Relaxed surfaces of KNaBaCu4O8 (Pmmn)

Miller indices refer to the conventional cell with roughly a = 3.8 Å, b = 5.4 Å, c = 22.7 Å. A slab's termination, or an adsorbate's site, needn't be the most stable one. Unless it was free, the lattice is the bulk crystal's, which may come from another functional.

A (103) slab (6 Ba, 24 Cu, 6 K, 6 Na and 48 O atoms), relaxed in r2SCAN+U with the first 30 atoms held:
90
Lattice="5.357 0 0 0 25.4145 0 0 0 24.7692" pbc="T T F"
Na 4.018 4.97 11.329
O 2.72 13.415 11.315
O 5.316 13.415 11.315
K 1.339 17.645 11.312
O 0.043 1.031 11.479
O 2.635 1.031 11.479
Cu 1.339 14.478 11.853
Cu 4.018 14.548 11.888
Cu 4.018 2.089 12.014
Cu 1.339 2.168 12.054
O 0.044 6.65 12.178
O 2.635 6.65 12.178
Ba 4.018 11.131 12.303
O 2.71 19.684 12.344
O 5.326 19.684 12.344
O 0.031 15.61 12.426
O 2.647 15.61 12.426
Ba 1.339 24.163 12.467
O 2.722 3.23 12.591
O 5.313 3.23 12.591
Cu 4.018 7.712 12.716
Cu 1.339 7.79 12.755
Cu 1.339 20.746 12.881
Cu 4.018 20.816 12.916
O 2.722 8.848 13.29
O 5.314 8.848 13.29
Na 1.339 4.909 13.441
K 4.018 17.649 13.457
O 0.041 21.879 13.454
O 2.637 21.879 13.454
K 1.339 19.584 7.624
O 2.694 15.127 8.268
O 5.342 15.127 8.268
O 0.019 2.616 8.373
O 2.66 2.616 8.373
Na 4.018 6.682 8.37
Cu 1.339 16.303 8.508
Cu 4.018 16.349 8.524
Cu 4.018 3.74 8.758
Cu 1.339 3.801 8.764
O 0.027 17.531 8.805
O 2.652 17.531 8.805
O 2.7 21.47 8.814
O 5.336 21.47 8.814
Ba 4.018 13.014 8.976
Ba 1.339 0.531 9.144
O 0.024 8.335 9.064
O 2.654 8.335 9.064
O 2.711 4.936 9.191
O 5.325 4.936 9.191
Cu 1.339 9.534 9.423
Cu 4.018 9.479 9.414
Cu 1.339 22.521 9.382
Cu 4.018 22.586 9.381
O 2.712 10.684 9.801
O 5.324 10.684 9.801
K 4.018 19.481 9.96
O 0.033 23.653 9.955
O 2.645 23.653 9.955
Na 1.339 6.61 10.093
Na 4.018 3.27 14.676
O 2.712 11.641 14.815
O 5.324 11.641 14.815
K 1.339 15.813 14.809
O 0.033 24.61 14.968
O 2.645 24.61 14.968
Cu 4.018 0.345 15.346
Cu 1.339 0.4 15.356
Cu 1.339 12.708 15.388
Cu 4.018 12.773 15.388
O 0.032 4.944 15.578
O 2.647 4.944 15.578
Ba 4.018 9.348 15.626
O 2.703 1.544 15.705
O 5.333 1.544 15.705
Ba 1.339 22.28 15.793
Cu 1.339 6.14 16.011
Cu 4.018 6.078 16.005
O 0.021 13.824 15.955
O 2.657 13.824 15.955
O 2.705 17.763 15.964
O 5.33 17.763 15.964
Cu 1.339 18.945 16.245
Cu 4.018 18.991 16.261
Na 1.339 3.198 16.399
O 2.697 7.263 16.396
O 5.338 7.263 16.396
O 0.015 20.167 16.501
O 2.663 20.167 16.501
K 4.018 15.71 17.145

A (001) slab (2 Ba, 8 Cu, 2 K, 2 Na and 16 O atoms), relaxed in r2SCAN+U:
30
Lattice="3.824 0 0 0 5.357 0 0 0 37.5063" pbc="T T F"
K 2.868 4.018 8.059
O 0.956 2.715 9.21
O 0.956 5.321 9.21
Cu 0.956 1.339 10.392
Cu 0.956 4.018 10.489
O 0.956 0.048 11.67
O 0.956 2.631 11.67
Ba 2.868 1.339 13.263
O 0.956 0.043 14.856
O 0.956 2.635 14.856
Cu 0.956 4.018 16.041
Cu 0.956 1.339 16.129
O 0.956 2.723 17.319
O 0.956 5.313 17.319
Na 2.868 4.018 18.304
Na 0.956 1.339 19.203
O 2.868 0.044 20.187
O 2.868 2.634 20.187
Cu 2.868 4.018 21.377
Cu 2.868 1.339 21.465
O 2.868 2.722 22.651
O 2.868 5.314 22.651
Ba 0.956 4.018 24.243
O 2.868 2.726 25.836
O 2.868 5.309 25.836
Cu 2.868 1.339 27.017
Cu 2.868 4.018 27.114
O 2.868 0.036 28.297
O 2.868 2.642 28.297
K 0.956 1.339 29.448

A (123) slab (10 Ba, 40 Cu, 10 K, 10 Na and 80 O atoms), relaxed in r2SCAN+U with the first 62 atoms held:
150
Lattice="9.3375 0 0 0.0586 23.6137 0 0 0 27.5909" pbc="T T F"
Ba 4.595 13.867 11.638
Ba 4.566 2.409 11.739
Cu 3.029 10.81 11.893
Cu 7.698 10.894 11.917
O 6.906 15.405 12.049
Cu 3.059 22.969 11.995
Cu 7.727 23.044 12.017
O 6.876 3.947 12.149
O 2.285 15.386 12.114
O 2.257 3.927 12.217
Na 6.132 8.417 12.341
K 6.161 20.259 12.351
O 3.823 9.351 12.649
O 8.441 9.371 12.58
O 2.243 17.766 12.743
O 3.845 21.513 12.741
O 8.478 21.527 12.692
O 2.207 6.313 12.835
O 6.948 17.752 12.792
O 6.926 6.293 12.904
Na 9.235 7.248 13.143
K 9.264 19.02 13.133
O 3.773 11.737 13.267
O 8.491 11.718 13.335
O 3.745 0.278 13.37
O 8.461 0.26 13.435
Cu 7.698 16.234 13.467
Cu 3.029 16.309 13.489
Cu 7.669 4.77 13.567
Cu 3 4.855 13.591
Ba 1.463 13.256 13.745
Ba 1.434 1.797 13.846
Cu 9.235 10.199 14
Cu 4.566 10.283 14.024
Cu 4.595 22.433 14.124
Cu 9.264 22.358 14.102
O 3.774 14.794 14.156
O 8.49 14.775 14.221
O 3.744 3.336 14.255
O 8.462 3.316 14.324
Na 3 7.805 14.447
K 3.029 19.647 14.458
O 5.309 8.76 14.687
O 0.691 8.74 14.756
O 8.449 17.154 14.85
O 0.713 20.901 14.848
O 5.346 20.915 14.799
O 8.412 5.702 14.942
O 3.816 17.14 14.899
O 3.794 5.682 15.011
K 6.132 18.408 15.24
Na 6.103 6.636 15.25
O 0.641 11.126 15.374
O 5.359 11.106 15.442
O 0.671 23.281 15.477
O 5.387 23.262 15.542
Cu 4.566 15.623 15.574
Cu 9.235 15.698 15.596
Cu 4.537 4.159 15.674
Cu 9.206 4.243 15.698
Ba 7.669 12.644 15.852
Ba 7.64 1.186 15.953
K 8.39 18.104 6.163
O 8.1 16.617 8.181
O 7.342 19.108 8.218
O 8.067 5.001 8.426
O 8.756 19.143 8.488
O 4.802 10.276 8.927
O 8.05 7.34 9.006
Na 6.206 8.615 8.966
Cu 6.703 17.565 9.007
Cu 9.323 17.537 9.239
Cu 6.799 6.001 9.25
Cu 9.245 5.999 9.393
O 4.78 12.609 9.384
O 4.791 1.135 9.458
Cu 3.496 11.314 9.663
O 5.972 16.061 9.744
Cu 3.515 23.564 9.753
O 5.865 4.549 9.904
Cu 5.955 11.318 9.89
Ba 8.061 14.444 9.881
Ba 8.119 2.926 10.029
O 0.839 4.546 9.977
O 0.708 16.037 9.956
Cu 5.946 23.477 10.049
K 0.102 21.183 10.119
Na 9.315 8.958 10.332
O 5.775 18.408 10.346
O 2.478 9.943 10.37
O 2.606 22.117 10.414
O 5.7 6.938 10.46
O 7.048 9.983 10.498
O 1.021 18.396 10.46
O 0.964 6.917 10.59
O 6.987 22.114 10.643
K 3.411 19.63 10.653
Na 3.23 7.815 10.929
O 2.529 12.292 10.952
O 6.944 12.35 11.065
O 6.975 0.915 11.203
O 2.365 0.892 11.28
Cu 1.578 16.872 11.315
Cu 6.289 16.94 11.31
Cu 1.567 5.399 11.39
Cu 6.194 5.461 11.442
Cu 6.041 9.592 16.149
Cu 1.33 9.654 16.201
O 0.532 14.161 16.311
Cu 6.005 21.726 16.281
Cu 1.378 21.794 16.275
O 5.26 14.138 16.388
O 5.291 2.703 16.526
O 0.369 2.761 16.639
Na 9.005 7.238 16.662
O 5.307 16.552 16.948
K 8.883 19.037 16.938
O 1.934 8.136 17
O 5.187 5.07 17.093
O 6.535 8.115 17.131
O 1.936 20.271 17.131
O 0.419 5.111 17.221
O 0.35 16.55 17.177
O 6.519 20.259 17.245
Na 2.92 6.095 17.259
Cu 6.347 15.189 17.542
K 2.854 17.484 17.472
O 2.059 10.507 17.614
Ba 4.116 12.128 17.562
O 2.248 22.63 17.635
Ba 4.174 0.609 17.71
Cu 6.28 3.735 17.701
O 6.37 10.504 17.687
Cu 8.779 15.103 17.838
O 6.321 22.606 17.847
Cu 8.739 3.739 17.928
O 7.444 13.918 18.133
O 7.455 2.444 18.207
Cu 2.99 9.054 18.198
Cu 5.436 9.052 18.341
Cu 2.971 21.13 18.352
Na 6.029 6.438 18.625
O 4.185 7.713 18.585
Cu 5.591 21.102 18.584
O 7.433 4.777 18.664
O 3.537 19.524 19.103
O 4.168 10.053 19.165
O 4.951 19.559 19.373
O 4.193 22.05 19.41
K 3.904 20.563 21.428
